Relaxed structures from a DFT study of these cases:
- the reaction Zn(CH3)* + F* + CH4(g) → Zn(CH3)2* + HF(g) at a top Zn atom (originally bonded to 4 F and 1 O) on fluorinated wurtzite ZnO(10-10), with 11.9 F per nm²
- the reaction Zn(CH3)2* → Zn vacancy + Zn(CH3)2(g) at a top Zn atom (originally bonded to 4 F and 1 O) on fluorinated wurtzite ZnO(10-10), with 11.9 F per nm²
- a top Zn atom (originally bonded to 4 F and 1 O) carrying 1 CH3 (the surface has 1 F fewer) on fluorinated wurtzite ZnO(10-10), with 11.9 F per nm²
- the reaction Zn* + 2 F* → Zn vacancy + ZnF2(g) at a top Zn atom (originally bonded to 4 F and 1 O) on fluorinated wurtzite ZnO(10-10), with 11.9 F per nm²
- a top Zn atom (originally bonded to 4 F and 1 O) carrying 2 CH3 (the surface has 2 F fewer) on fluorinated wurtzite ZnO(10-10), with 11.9 F per nm²
- the reaction Zn* + 2 F* + 2 CH4(g) → Zn vacancy + Zn(CH3)2(g) + 2 HF(g) at a top Zn atom (originally bonded to 4 F and 1 O) on fluorinated wurtzite ZnO(10-10), with 11.9 F per nm²
- the reaction Zn(CH3)* + F* + Al(CH3)3(g) → Zn(CH3)2* + AlF(CH3)2(g) at a top Zn atom (originally bonded to 4 F and 1 O) on fluorinated wurtzite ZnO(10-10), with 11.9 F per nm²
- the reaction Zn* + 2 F* + 2 Al(CH3)3(g) → Zn vacancy + Zn(CH3)2(g) + 2 AlF(CH3)2(g) at a top Zn atom (originally bonded to 4 F and 1 O) on fluorinated wurtzite ZnO(10-10), with 11.9 F per nm²

They can include metastable forms and reference structures, such as a clean host or a free molecule. Learned potentials proposed many of the starting structures, and made any amorphous part.

A slab (C2F30H6O48Zn64), relaxed in r2SCAN+rVV10 with the first 72 atoms held:
150
Lattice="12.232 0 0 -5.4269 10.9622 0 0 0 32.5" pbc="T T F"
F 7.604 2.604 6
F 3.189 5.344 6
F -1.225 8.085 6
F 6.592 10.825 6
F 5.708 0.108 6.566
F 1.293 2.848 6.566
F 9.11 5.589 6.566
F 4.696 8.329 6.566
Zn 0.763 1.065 7.164
Zn 8.58 3.806 7.164
Zn 4.166 6.546 7.164
Zn -0.249 9.287 7.164
Zn 6.806 1.475 7.353
Zn 2.391 4.216 7.353
Zn -2.023 6.957 7.353
Zn 5.794 9.697 7.353
O 2.419 0.333 7.753
O 10.237 3.073 7.753
O 5.822 5.814 7.753
O 1.407 8.554 7.753
F 8.484 0.379 7.923
F 4.069 3.119 7.923
F -0.345 5.86 7.923
F 7.472 8.6 7.923
O 11.643 0.29 8.563
Zn 10.093 1.431 8.645
O 7.228 3.031 8.563
Zn 5.678 4.171 8.645
O 2.813 5.771 8.563
Zn 1.264 6.912 8.645
O -1.601 8.512 8.563
Zn -3.151 9.652 8.645
Zn 3.641 1.34 8.679
Zn -0.774 4.081 8.679
Zn 7.043 6.822 8.679
Zn 2.629 9.562 8.679
F 5.519 0.695 8.988
F 1.105 3.436 8.988
F 8.922 6.176 8.988
F 4.507 8.917 8.988
Zn 12.2 0.006 10.413
Zn 7.785 2.747 10.413
Zn 3.371 5.487 10.413
Zn -1.044 8.228 10.413
O 9.46 1.704 10.505
O 5.045 4.444 10.505
O 0.63 7.185 10.505
O -3.784 9.925 10.505
O 3.331 1.725 10.573
O -1.083 4.466 10.573
O 6.734 7.206 10.573
O 2.319 9.947 10.573
Zn 6.114 0.017 10.766
Zn 1.699 2.757 10.766
Zn -2.716 5.498 10.766
Zn 5.102 8.238 10.766
Zn 9.171 0.023 11.44
Zn 10.832 2.724 11.447
Zn 4.756 2.763 11.44
Zn 0.342 5.504 11.44
Zn 6.417 5.465 11.447
Zn -4.073 8.244 11.44
Zn 2.002 8.205 11.447
Zn -2.412 10.946 11.447
O 0.27 1.677 11.48
O 6.446 1.766 11.519
O 8.087 4.417 11.48
O 2.031 4.507 11.519
O -2.384 7.247 11.519
O 3.673 7.158 11.48
O -0.742 9.898 11.48
O 5.433 9.988 11.519
O 2.468 0.298 13.33
O 8.653 0.371 13.311
O 10.304 3.026 13.328
O 4.245 3.141 13.305
Zn 8.631 4.063 13.34
O -0.17 5.84 13.347
O 5.887 5.795 13.329
O 1.468 8.511 13.319
O 7.653 8.616 13.308
Zn -0.211 9.537 13.349
Zn 0.796 1.352 13.357
Zn 6.992 1.416 13.371
Zn 2.565 4.163 13.383
Zn 4.191 6.809 13.353
Zn -1.828 6.898 13.373
Zn 5.973 9.634 13.374
Zn 3.917 1.376 14.01
Zn 7.33 6.859 14.036
Zn -0.513 4.101 14.13
Zn 2.891 9.586 14.055
O 5.556 0.34 14.188
O 8.967 5.82 14.211
O 4.541 8.563 14.22
O 11.672 0.342 14.327
O 1.154 3.092 14.251
O 7.265 3.086 14.324
O -1.578 8.562 14.34
Zn 9.989 1.367 14.394
Zn 5.586 4.126 14.399
O 2.852 5.816 14.364
Zn 1.169 6.853 14.438
Zn -3.246 9.602 14.419
F 3.343 1.888 15.824
F 6.762 7.523 15.833
F -1.295 4.344 15.932
F 2.229 10.146 15.862
Zn 5.783 0.028 16.091
Zn 1.503 2.733 16.147
Zn 9.255 5.42 16.085
Zn 4.895 8.179 16.104
Zn 0.093 0.08 16.174
O 9.356 1.615 16.226
Zn 7.824 2.81 16.196
O 5.092 4.461 16.235
Zn 3.495 5.582 16.226
O 0.7 7.319 16.236
Zn -0.925 8.291 16.198
O -3.804 9.885 16.275
F 6.199 1.79 16.865
F -2.519 7.183 16.894
F 5.29 9.971 16.874
O 0.195 1.754 17.011
F 2.438 4.132 17.112
O 8.094 4.424 17.127
O 3.655 7.242 17.097
O -0.799 9.957 17.077
Zn 2.005 8.177 17.297
Zn 4.439 2.955 17.447
Zn 9.049 0.11 17.464
Zn 10.724 2.44 17.495
Zn 8.05 8.313 17.458
Zn 6.407 5.16 17.641
Zn -2.452 10.699 17.646
H -0.258 3.944 18.133
F 3.44 1.512 18.29
F 6.975 6.937 18.266
F 2.576 9.74 18.306
H -2.058 4.389 18.379
F 9.864 1.251 18.795
F 5.354 4.014 18.804
C -1.049 4.301 18.807
F -3.332 9.402 18.819
H 0.144 8.616 18.888
Zn -0.362 6.102 19.048
H 1.548 7.691 19.544
C 0.453 7.77 19.511
H -1.058 3.746 19.744
H 0.166 8.037 20.532

A slab (C2F30H6O48Zn64), relaxed in r2SCAN+rVV10 with the first 72 atoms held:
150
Lattice="12.232 0 0 -5.4269 10.9622 0 0 0 32.5" pbc="T T F"
F 7.604 2.604 6
F 3.189 5.344 6
F -1.225 8.085 6
F 6.592 10.825 6
F 5.708 0.108 6.566
F 1.293 2.848 6.566
F 9.11 5.589 6.566
F 4.696 8.329 6.566
Zn 0.763 1.065 7.164
Zn 8.58 3.806 7.164
Zn 4.166 6.546 7.164
Zn -0.249 9.287 7.164
Zn 6.806 1.475 7.353
Zn 2.391 4.216 7.353
Zn -2.023 6.957 7.353
Zn 5.794 9.697 7.353
O 2.419 0.333 7.753
O 10.237 3.073 7.753
O 5.822 5.814 7.753
O 1.407 8.554 7.753
F 8.484 0.379 7.923
F 4.069 3.119 7.923
F -0.345 5.86 7.923
F 7.472 8.6 7.923
O 11.643 0.29 8.563
Zn 10.093 1.431 8.645
O 7.228 3.031 8.563
Zn 5.678 4.171 8.645
O 2.813 5.771 8.563
Zn 1.264 6.912 8.645
O -1.601 8.512 8.563
Zn -3.151 9.652 8.645
Zn 3.641 1.34 8.679
Zn -0.774 4.081 8.679
Zn 7.043 6.822 8.679
Zn 2.629 9.562 8.679
F 5.519 0.695 8.988
F 1.105 3.436 8.988
F 8.922 6.176 8.988
F 4.507 8.917 8.988
Zn 12.2 0.006 10.413
Zn 7.785 2.747 10.413
Zn 3.371 5.487 10.413
Zn -1.044 8.228 10.413
O 9.46 1.704 10.505
O 5.045 4.444 10.505
O 0.63 7.185 10.505
O -3.784 9.925 10.505
O 3.331 1.725 10.573
O -1.083 4.466 10.573
O 6.734 7.206 10.573
O 2.319 9.947 10.573
Zn 6.114 0.017 10.766
Zn 1.699 2.757 10.766
Zn -2.716 5.498 10.766
Zn 5.102 8.238 10.766
Zn 9.171 0.023 11.44
Zn 10.832 2.724 11.447
Zn 4.756 2.763 11.44
Zn 0.342 5.504 11.44
Zn 6.417 5.465 11.447
Zn -4.073 8.244 11.44
Zn 2.002 8.205 11.447
Zn -2.412 10.946 11.447
O 0.27 1.677 11.48
O 6.446 1.766 11.519
O 8.087 4.417 11.48
O 2.031 4.507 11.519
O -2.384 7.247 11.519
O 3.673 7.158 11.48
O -0.742 9.898 11.48
O 5.433 9.988 11.519
O 2.468 0.298 13.33
O 8.652 0.371 13.311
O 10.304 3.026 13.328
O 4.245 3.141 13.305
Zn 8.631 4.063 13.34
O -0.17 5.84 13.347
O 5.887 5.796 13.329
O 1.468 8.511 13.319
O 7.653 8.615 13.309
Zn -0.211 9.537 13.349
Zn 0.796 1.352 13.357
Zn 6.992 1.415 13.372
Zn 2.565 4.163 13.383
Zn 4.191 6.809 13.353
Zn -1.828 6.898 13.373
Zn 5.974 9.634 13.374
Zn 3.917 1.376 14.01
Zn 7.33 6.859 14.037
Zn -0.514 4.101 14.13
Zn 2.89 9.586 14.056
O 5.556 0.34 14.188
O 8.967 5.82 14.211
O 4.541 8.564 14.22
O 11.672 0.342 14.326
O 1.154 3.092 14.251
O 7.264 3.087 14.323
O -1.578 8.562 14.34
Zn 9.989 1.367 14.394
Zn 5.585 4.126 14.399
O 2.852 5.816 14.364
Zn 1.169 6.853 14.438
Zn -3.246 9.602 14.419
F 3.343 1.889 15.824
F 6.762 7.523 15.833
F -1.294 4.342 15.933
F 2.229 10.146 15.862
Zn 5.784 0.027 16.092
Zn 1.503 2.734 16.146
Zn 9.256 5.42 16.085
Zn 4.894 8.18 16.104
Zn 0.093 0.08 16.174
O 9.356 1.616 16.225
Zn 7.823 2.809 16.196
O 5.092 4.461 16.235
Zn 3.494 5.582 16.227
O 0.7 7.319 16.236
Zn -0.925 8.29 16.198
O -3.803 9.885 16.275
F 6.198 1.79 16.864
F -2.519 7.183 16.893
F 5.29 9.971 16.874
O 0.195 1.755 17.01
F 2.438 4.132 17.112
O 8.095 4.424 17.126
O 3.655 7.243 17.098
O -0.798 9.956 17.078
Zn 2.005 8.176 17.3
Zn 4.439 2.955 17.447
Zn 9.05 0.111 17.465
Zn 10.723 2.441 17.493
Zn 8.049 8.312 17.458
Zn 6.407 5.16 17.641
Zn -2.452 10.698 17.647
H -0.255 3.939 18.142
F 3.44 1.511 18.29
F 6.975 6.937 18.265
F 2.577 9.742 18.306
H -2.054 4.389 18.374
F 9.865 1.252 18.794
F 5.354 4.013 18.804
C -1.048 4.302 18.809
F -3.332 9.401 18.819
H 0.152 8.615 18.887
Zn -0.359 6.102 19.046
H 1.558 7.684 19.533
C 0.463 7.767 19.507
H -1.066 3.75 19.748
H 0.185 8.034 20.531

A slab (C2F30H6O48Zn64), relaxed in r2SCAN+rVV10 with the first 72 atoms held:
150
Lattice="12.232 0 0 -5.4269 10.9622 0 0 0 32.5" pbc="T T F"
F 7.604 2.604 6
F 3.189 5.344 6
F -1.225 8.085 6
F 6.592 10.825 6
F 5.708 0.108 6.566
F 1.293 2.848 6.566
F 9.11 5.589 6.566
F 4.696 8.329 6.566
Zn 0.763 1.065 7.164
Zn 8.58 3.806 7.164
Zn 4.166 6.546 7.164
Zn -0.249 9.287 7.164
Zn 6.806 1.475 7.353
Zn 2.391 4.216 7.353
Zn -2.023 6.957 7.353
Zn 5.794 9.697 7.353
O 2.419 0.333 7.753
O 10.237 3.073 7.753
O 5.822 5.814 7.753
O 1.407 8.554 7.753
F 8.484 0.379 7.923
F 4.069 3.119 7.923
F -0.345 5.86 7.923
F 7.472 8.6 7.923
O 11.643 0.29 8.563
Zn 10.093 1.431 8.645
O 7.228 3.031 8.563
Zn 5.678 4.171 8.645
O 2.813 5.771 8.563
Zn 1.264 6.912 8.645
O -1.601 8.512 8.563
Zn -3.151 9.652 8.645
Zn 3.641 1.34 8.679
Zn -0.774 4.081 8.679
Zn 7.043 6.822 8.679
Zn 2.629 9.562 8.679
F 5.519 0.695 8.988
F 1.105 3.436 8.988
F 8.922 6.176 8.988
F 4.507 8.917 8.988
Zn 12.2 0.006 10.413
Zn 7.785 2.747 10.413
Zn 3.371 5.487 10.413
Zn -1.044 8.228 10.413
O 9.46 1.704 10.505
O 5.045 4.444 10.505
O 0.63 7.185 10.505
O -3.784 9.925 10.505
O 3.331 1.725 10.573
O -1.083 4.466 10.573
O 6.734 7.206 10.573
O 2.319 9.947 10.573
Zn 6.114 0.017 10.766
Zn 1.699 2.757 10.766
Zn -2.716 5.498 10.766
Zn 5.102 8.238 10.766
Zn 9.171 0.023 11.44
Zn 10.832 2.724 11.447
Zn 4.756 2.763 11.44
Zn 0.342 5.504 11.44
Zn 6.417 5.465 11.447
Zn -4.073 8.244 11.44
Zn 2.002 8.205 11.447
Zn -2.412 10.946 11.447
O 0.27 1.677 11.48
O 6.446 1.766 11.519
O 8.087 4.417 11.48
O 2.031 4.507 11.519
O -2.384 7.247 11.519
O 3.673 7.158 11.48
O -0.742 9.898 11.48
O 5.433 9.988 11.519
O 2.48 0.314 13.33
O 8.618 0.35 13.29
O 10.309 3.041 13.335
O 4.247 3.133 13.305
Zn 8.627 4.069 13.344
O -0.189 5.809 13.338
O 5.901 5.808 13.33
Zn 4.212 6.828 13.341
O 1.461 8.507 13.319
O 7.646 8.609 13.309
Zn -0.222 9.536 13.349
Zn 0.815 1.376 13.36
Zn 6.971 1.41 13.374
Zn 2.573 4.164 13.385
Zn -1.835 6.889 13.378
Zn 5.971 9.632 13.377
Zn 3.94 1.365 14.034
Zn 7.341 6.862 14.075
Zn 2.823 9.612 14.127
O 5.568 0.317 14.225
Zn -0.527 4.103 14.178
O 4.495 8.594 14.207
O 11.687 0.351 14.31
Zn 9.985 1.334 14.306
O 1.152 3.117 14.27
O 7.255 3.085 14.305
O 8.975 5.805 14.252
O -1.587 8.56 14.322
Zn 5.588 4.131 14.381
O 2.901 5.817 14.378
Zn 1.195 6.826 14.373
Zn -3.244 9.607 14.404
F 3.358 1.95 15.82
F 6.667 7.558 15.82
F 2.267 10.192 15.959
O 9.314 1.562 16.11
F -1.316 4.23 16.078
Zn 9.241 5.423 16.142
O 0.582 7.125 16.131
Zn 4.777 8.246 16.075
Zn 0.393 10.92 16.139
Zn 0.131 0.128 16.159
Zn 1.538 2.799 16.176
Zn 7.793 2.773 16.171
O 5.15 4.45 16.238
Zn 3.588 5.582 16.215
Zn -0.929 8.256 16.184
O -3.799 9.907 16.248
F -2.605 7.222 16.83
F 6.183 1.765 16.875
F 5.371 9.97 16.865
O 0.21 1.812 16.999
F 2.492 4.184 17.126
O -0.817 9.905 17.079
Zn 10.702 2.477 17.216
O 8.133 4.346 17.15
O 3.609 7.251 17.157
Zn 7.988 8.341 17.421
Zn 9.113 0.158 17.463
Zn 4.459 2.937 17.454
Zn 6.462 5.105 17.671
Zn 1.506 7.299 17.72
Zn -2.452 10.665 17.661
F 6.959 6.918 18.224
F 3.449 1.49 18.272
F 3.132 9.677 18.491
F 9.835 1.555 18.665
F 5.32 4.037 18.815
F -3.465 9.454 18.804
Zn 3.995 7.868 18.976
C 1.406 7.188 19.651
H 0.359 6.997 19.9
H 1.992 6.362 20.061
H 1.689 8.116 20.151
C 4.988 7.705 20.607
H 5.877 8.335 20.563
H 5.302 6.674 20.769
H 4.368 8.028 21.445

A slab (C2F30H6O48Zn64), relaxed in r2SCAN+rVV10 with the first 72 atoms held:
150
Lattice="12.232 0 0 -5.4269 10.9622 0 0 0 32.5" pbc="T T F"
F 7.604 2.604 6
F 3.189 5.344 6
F -1.225 8.085 6
F 6.592 10.825 6
F 5.708 0.108 6.566
F 1.293 2.848 6.566
F 9.11 5.589 6.566
F 4.696 8.329 6.566
Zn 0.763 1.065 7.164
Zn 8.58 3.806 7.164
Zn 4.166 6.546 7.164
Zn -0.249 9.287 7.164
Zn 6.806 1.475 7.353
Zn 2.391 4.216 7.353
Zn -2.023 6.957 7.353
Zn 5.794 9.697 7.353
O 2.419 0.333 7.753
O 10.237 3.073 7.753
O 5.822 5.814 7.753
O 1.407 8.554 7.753
F 8.484 0.379 7.923
F 4.069 3.119 7.923
F -0.345 5.86 7.923
F 7.472 8.6 7.923
O 11.643 0.29 8.563
Zn 10.093 1.431 8.645
O 7.228 3.031 8.563
Zn 5.678 4.171 8.645
O 2.813 5.771 8.563
Zn 1.264 6.912 8.645
O -1.601 8.512 8.563
Zn -3.151 9.652 8.645
Zn 3.641 1.34 8.679
Zn -0.774 4.081 8.679
Zn 7.043 6.822 8.679
Zn 2.629 9.562 8.679
F 5.519 0.695 8.988
F 1.105 3.436 8.988
F 8.922 6.176 8.988
F 4.507 8.917 8.988
Zn 12.2 0.006 10.413
Zn 7.785 2.747 10.413
Zn 3.371 5.487 10.413
Zn -1.044 8.228 10.413
O 9.46 1.704 10.505
O 5.045 4.444 10.505
O 0.63 7.185 10.505
O -3.784 9.925 10.505
O 3.331 1.725 10.573
O -1.083 4.466 10.573
O 6.734 7.206 10.573
O 2.319 9.947 10.573
Zn 6.114 0.017 10.766
Zn 1.699 2.757 10.766
Zn -2.716 5.498 10.766
Zn 5.102 8.238 10.766
Zn 9.171 0.023 11.44
Zn 10.832 2.724 11.447
Zn 4.756 2.763 11.44
Zn 0.342 5.504 11.44
Zn 6.417 5.465 11.447
Zn -4.073 8.244 11.44
Zn 2.002 8.205 11.447
Zn -2.412 10.946 11.447
O 0.27 1.677 11.48
O 6.446 1.766 11.519
O 8.087 4.417 11.48
O 2.031 4.507 11.519
O -2.384 7.247 11.519
O 3.673 7.158 11.48
O -0.742 9.898 11.48
O 5.433 9.988 11.519
O 2.461 0.294 13.326
O 8.648 0.376 13.31
O 10.309 3.029 13.333
O 4.252 3.142 13.305
Zn 8.644 4.082 13.347
O 5.895 5.807 13.331
O -0.181 5.852 13.336
O 1.471 8.526 13.314
O 7.655 8.609 13.305
Zn -0.228 9.521 13.348
Zn 0.793 1.348 13.359
Zn 6.981 1.408 13.368
Zn 2.571 4.159 13.379
Zn 4.202 6.828 13.356
Zn -1.859 6.889 13.394
Zn 5.975 9.624 13.372
Zn 3.914 1.371 13.99
Zn -0.49 4.105 14.089
Zn 7.352 6.851 14.05
Zn 2.88 9.598 14.069
O 5.548 0.328 14.179
O 4.531 8.582 14.235
O 11.661 0.339 14.324
O 1.161 3.087 14.256
O 7.268 3.087 14.301
O 2.852 5.82 14.344
O 8.97 5.798 14.293
O -1.594 8.559 14.347
Zn 9.98 1.361 14.387
Zn 5.592 4.134 14.392
Zn 1.17 6.857 14.408
Zn -3.259 9.605 14.43
F 3.355 1.857 15.812
F 6.772 7.604 15.799
F -1.258 4.395 15.912
F 2.246 10.251 15.88
Zn 5.72 0.009 16.081
Zn 4.917 8.223 16.127
Zn 0.053 0.089 16.178
O 9.39 1.655 16.243
Zn 1.538 2.719 16.157
Zn 7.803 2.815 16.154
O 5.122 4.462 16.232
Zn 9.258 5.415 16.214
Zn 3.527 5.575 16.188
O 0.706 7.378 16.183
Zn -0.953 8.281 16.224
O -3.83 9.919 16.273
F 6.168 1.79 16.805
F -2.591 7.228 16.873
F 5.202 10.047 16.924
O 0.19 1.77 17.002
F 2.511 4.102 17.082
O 3.697 7.22 17.073
O -0.83 9.948 17.102
Zn 10.815 2.712 17.18
O 8.044 4.383 17.187
Zn 2.045 8.136 17.221
Zn 4.418 2.957 17.435
Zn 8.907 0.138 17.472
Zn 8.009 8.349 17.466
Zn 6.36 5.187 17.692
Zn -2.479 10.703 17.667
F 6.837 7.01 18.199
F 3.413 1.519 18.281
F 2.561 9.609 18.314
H 7.776 1.614 18.363
F -1.778 3.874 18.574
F 5.36 3.953 18.81
F -3.443 9.469 18.831
H 9.587 1.494 18.932
C 8.522 1.646 19.167
Zn 8.563 3.669 19.425
H 8.212 1.025 20.002
H 8.616 6.125 20.109
C 8.092 5.239 20.471
H 7.021 5.447 20.497
H 8.412 5.049 21.499

A slab (C2F30H6O48Zn64), relaxed in r2SCAN+rVV10 with the first 72 atoms held:
150
Lattice="12.232 0 0 -5.4269 10.9622 0 0 0 32.5" pbc="T T F"
F 7.604 2.604 6
F 3.189 5.344 6
F -1.225 8.085 6
F 6.592 10.825 6
F 5.708 0.108 6.566
F 1.293 2.848 6.566
F 9.11 5.589 6.566
F 4.696 8.329 6.566
Zn 0.763 1.065 7.164
Zn 8.58 3.806 7.164
Zn 4.166 6.546 7.164
Zn -0.249 9.287 7.164
Zn 6.806 1.475 7.353
Zn 2.391 4.216 7.353
Zn -2.023 6.957 7.353
Zn 5.794 9.697 7.353
O 2.419 0.333 7.753
O 10.237 3.073 7.753
O 5.822 5.814 7.753
O 1.407 8.554 7.753
F 8.484 0.379 7.923
F 4.069 3.119 7.923
F -0.345 5.86 7.923
F 7.472 8.6 7.923
O 11.643 0.29 8.563
Zn 10.093 1.431 8.645
O 7.228 3.031 8.563
Zn 5.678 4.171 8.645
O 2.813 5.771 8.563
Zn 1.264 6.912 8.645
O -1.601 8.512 8.563
Zn -3.151 9.652 8.645
Zn 3.641 1.34 8.679
Zn -0.774 4.081 8.679
Zn 7.043 6.822 8.679
Zn 2.629 9.562 8.679
F 5.519 0.695 8.988
F 1.105 3.436 8.988
F 8.922 6.176 8.988
F 4.507 8.917 8.988
Zn 12.2 0.006 10.413
Zn 7.785 2.747 10.413
Zn 3.371 5.487 10.413
Zn -1.044 8.228 10.413
O 9.46 1.704 10.505
O 5.045 4.444 10.505
O 0.63 7.185 10.505
O -3.784 9.925 10.505
O 3.331 1.725 10.573
O -1.083 4.466 10.573
O 6.734 7.206 10.573
O 2.319 9.947 10.573
Zn 6.114 0.017 10.766
Zn 1.699 2.757 10.766
Zn -2.716 5.498 10.766
Zn 5.102 8.238 10.766
Zn 9.171 0.023 11.44
Zn 10.832 2.724 11.447
Zn 4.756 2.763 11.44
Zn 0.342 5.504 11.44
Zn 6.417 5.465 11.447
Zn -4.073 8.244 11.44
Zn 2.002 8.205 11.447
Zn -2.412 10.946 11.447
O 0.27 1.677 11.48
O 6.446 1.766 11.519
O 8.087 4.417 11.48
O 2.031 4.507 11.519
O -2.384 7.247 11.519
O 3.673 7.158 11.48
O -0.742 9.898 11.48
O 5.433 9.988 11.519
O 2.489 0.315 13.335
O 8.65 0.342 13.318
O 10.303 3.034 13.33
O 4.247 3.119 13.31
Zn 8.617 4.049 13.34
O -0.193 5.83 13.338
O 5.888 5.788 13.332
O 1.496 8.554 13.324
O 7.646 8.61 13.305
Zn -0.191 9.567 13.344
Zn 0.808 1.359 13.356
Zn 6.995 1.392 13.376
Zn 2.575 4.133 13.379
Zn 4.208 6.829 13.351
Zn -1.853 6.882 13.363
Zn 5.954 9.637 13.374
Zn 7.328 6.853 14.04
Zn 3.95 1.361 14.072
O 5.573 0.324 14.239
O 1.142 3.1 14.25
Zn -0.528 4.094 14.153
O 8.966 5.808 14.219
Zn 1.226 6.844 14.217
O 4.544 8.563 14.213
O 11.696 0.339 14.329
O 7.25 3.079 14.316
O 2.853 5.808 14.344
O -1.579 8.559 14.297
Zn 2.864 9.631 14.287
Zn 9.995 1.348 14.37
Zn 5.579 4.119 14.401
Zn -3.263 9.617 14.38
F 3.323 1.966 15.842
F 6.785 7.517 15.84
F -1.202 4.449 15.987
Zn 9.273 5.392 16.088
F 0.641 7.356 16.057
Zn 4.908 8.191 16.092
O 2.322 10 16.112
Zn 0.588 10.876 16.136
Zn 0.128 0.069 16.174
O 9.376 1.648 16.185
Zn 1.471 2.781 16.158
Zn 7.826 2.799 16.186
O 5.064 4.457 16.236
Zn 3.472 5.576 16.224
Zn -1.073 8.39 16.151
O -3.748 9.876 16.264
F 6.196 1.786 16.855
F -2.475 7.164 16.898
F 5.366 9.947 16.88
O 0.225 1.737 17.036
O 3.619 7.256 17.037
F 2.279 4.261 17.092
O 8.075 4.427 17.107
O -0.734 9.946 17.095
Zn 8.969 0.052 17.392
Zn 4.507 2.911 17.429
Zn 2.201 8.467 17.398
Zn 10.716 2.321 17.49
Zn 8.048 8.319 17.455
Zn 6.396 5.169 17.63
Zn -2.398 10.702 17.646
F 3.47 1.509 18.294
F 6.984 6.941 18.264
H 10.11 4.199 18.362
H 0.294 8.199 18.472
H -0.374 3.561 18.597
H 1.653 6.928 18.599
F 9.823 1.163 18.746
F 2.745 9.8 18.692
F 5.356 4.015 18.797
F -3.286 9.387 18.799
C -1.233 4.12 19.007
Zn -0.399 5.852 19.078
C 0.756 7.385 19.05
H -1.518 3.677 19.96
H 1.039 7.786 20.022

A slab (C2F30H6O48Zn64), relaxed in r2SCAN+rVV10 with the first 72 atoms held:
150
Lattice="12.232 0 0 -5.4269 10.9622 0 0 0 32.5" pbc="T T F"
F 7.604 2.604 6
F 3.189 5.344 6
F -1.225 8.085 6
F 6.592 10.825 6
F 5.708 0.108 6.566
F 1.293 2.848 6.566
F 9.11 5.589 6.566
F 4.696 8.329 6.566
Zn 0.763 1.065 7.164
Zn 8.58 3.806 7.164
Zn 4.166 6.546 7.164
Zn -0.249 9.287 7.164
Zn 6.806 1.475 7.353
Zn 2.391 4.216 7.353
Zn -2.023 6.957 7.353
Zn 5.794 9.697 7.353
O 2.419 0.333 7.753
O 10.237 3.073 7.753
O 5.822 5.814 7.753
O 1.407 8.554 7.753
F 8.484 0.379 7.923
F 4.069 3.119 7.923
F -0.345 5.86 7.923
F 7.472 8.6 7.923
O 11.643 0.29 8.563
Zn 10.093 1.431 8.645
O 7.228 3.031 8.563
Zn 5.678 4.171 8.645
O 2.813 5.771 8.563
Zn 1.264 6.912 8.645
O -1.601 8.512 8.563
Zn -3.151 9.652 8.645
Zn 3.641 1.34 8.679
Zn -0.774 4.081 8.679
Zn 7.043 6.822 8.679
Zn 2.629 9.562 8.679
F 5.519 0.695 8.988
F 1.105 3.436 8.988
F 8.922 6.176 8.988
F 4.507 8.917 8.988
Zn 12.2 0.006 10.413
Zn 7.785 2.747 10.413
Zn 3.371 5.487 10.413
Zn -1.044 8.228 10.413
O 9.46 1.704 10.505
O 5.045 4.444 10.505
O 0.63 7.185 10.505
O -3.784 9.925 10.505
O 3.331 1.725 10.573
O -1.083 4.466 10.573
O 6.734 7.206 10.573
O 2.319 9.947 10.573
Zn 6.114 0.017 10.766
Zn 1.699 2.757 10.766
Zn -2.716 5.498 10.766
Zn 5.102 8.238 10.766
Zn 9.171 0.023 11.44
Zn 10.832 2.724 11.447
Zn 4.756 2.763 11.44
Zn 0.342 5.504 11.44
Zn 6.417 5.465 11.447
Zn -4.073 8.244 11.44
Zn 2.002 8.205 11.447
Zn -2.412 10.946 11.447
O 0.27 1.677 11.48
O 6.446 1.766 11.519
O 8.087 4.417 11.48
O 2.031 4.507 11.519
O -2.384 7.247 11.519
O 3.673 7.158 11.48
O -0.742 9.898 11.48
O 5.433 9.988 11.519
O 2.489 0.315 13.335
O 8.649 0.342 13.318
O 10.303 3.034 13.33
O 4.247 3.12 13.309
Zn 8.617 4.049 13.34
O -0.193 5.829 13.338
O 5.888 5.789 13.332
O 1.496 8.554 13.324
O 7.646 8.61 13.305
Zn -0.191 9.567 13.344
Zn 0.808 1.359 13.356
Zn 6.995 1.393 13.376
Zn 2.575 4.134 13.379
Zn 4.207 6.829 13.352
Zn -1.853 6.882 13.363
Zn 5.955 9.636 13.374
Zn 7.329 6.852 14.039
Zn 3.95 1.362 14.071
O 5.573 0.324 14.239
Zn -0.529 4.094 14.154
O 8.967 5.808 14.221
Zn 1.225 6.844 14.218
O 4.543 8.564 14.213
O 11.696 0.339 14.329
O 1.142 3.1 14.25
O 7.25 3.079 14.316
O 2.852 5.808 14.344
O -1.579 8.559 14.298
Zn 2.864 9.631 14.288
Zn 9.994 1.348 14.368
Zn 5.578 4.12 14.4
Zn -3.263 9.616 14.38
F 3.324 1.965 15.842
F 6.786 7.518 15.838
F -1.205 4.442 15.989
Zn 9.272 5.391 16.09
F 0.64 7.355 16.058
Zn 4.911 8.191 16.093
O 2.321 10.003 16.112
Zn 0.586 10.877 16.136
Zn 0.128 0.068 16.173
O 9.374 1.65 16.182
Zn 1.473 2.781 16.158
Zn 7.824 2.801 16.187
O 5.064 4.459 16.235
Zn 3.472 5.577 16.224
Zn -1.073 8.39 16.152
O -3.748 9.876 16.264
F 6.195 1.787 16.857
F -2.476 7.164 16.899
F 5.365 9.948 16.88
O 0.226 1.737 17.034
O 3.62 7.256 17.037
F 2.284 4.257 17.094
O 8.073 4.428 17.11
O -0.735 9.947 17.096
Zn 8.969 0.056 17.391
Zn 4.504 2.913 17.429
Zn 2.205 8.47 17.398
Zn 10.717 2.324 17.483
Zn 8.048 8.319 17.455
Zn 6.393 5.171 17.63
Zn -2.399 10.703 17.646
F 3.469 1.51 18.294
F 6.978 6.945 18.262
H 10.113 4.204 18.384
H 0.297 8.203 18.474
H -0.364 3.572 18.57
H 1.665 6.941 18.612
F 9.821 1.172 18.744
F 2.748 9.802 18.692
F 5.351 4.019 18.797
F -3.287 9.389 18.8
C -1.215 4.122 19.008
Zn -0.385 5.856 19.083
C 0.762 7.394 19.057
H -1.475 3.666 19.961
H 1.039 7.799 20.028
